Relaxed crystal structures

YbCu4Ga8 (I4/mmm), relaxed in r2SCAN:
{"group": "I4/mmm", "cell": {"a": 8.727, "c": 5.172}, "sites": [["Yb", "2a", 0, 0, 0], ["Cu", "8f", 0.25, 0.25, 0.25], ["Ga", "8i", 0.3454, 0, 0], ["Ga", "8j", 0.2823, 0.5, 0]]}

SrCu5Ga7 (Imm2), relaxed in r2SCAN:
{"group": "Imm2", "cell": {"a": 5.175, "b": 8.82, "c": 8.698}, "sites": [["Sr", "2a", 0, 0, 0], ["Cu", "2b", 0, 0.5, 0.2699], ["Cu", "8e", 0.2476, 0.2505, 0.7491], ["Ga", "2a", 0, 0, 0.3534], ["Ga", "2a", 0, 0, 0.652], ["Ga", "2b", 0, 0.5, 0.735], ["Ga", "4d", 0, 0.2863, 0.4926], ["Ga", "4d", 0, 0.3497, 0.0113]]}

LaPdCuGa2 (P4/nmm), relaxed in PBEsol:
{"group": "P4/nmm", "origin": 2, "cell": {"a": 4.325, "c": 9.93}, "sites": [["La", "2c", 0.25, 0.25, 0.2447], ["Pd", "2c", 0.25, 0.25, 0.6321], ["Cu", "2a", 0.75, 0.25, 0], ["Ga", "2b", 0.75, 0.25, 0.5], ["Ga", "2c", 0.25, 0.25, 0.8819]]}

LaCuGa3 (P4/nmm), relaxed in r2SCAN:
{"group": "P4/nmm", "origin": 2, "cell": {"a": 4.35, "c": 10.183}, "sites": [["La", "2c", 0.25, 0.25, 0.2397], ["Ga", "2c", 0.25, 0.25, 0.6417], ["Cu", "2a", 0.75, 0.25, 0], ["Ga", "2b", 0.75, 0.25, 0.5], ["Ga", "2c", 0.25, 0.25, 0.8892]]}
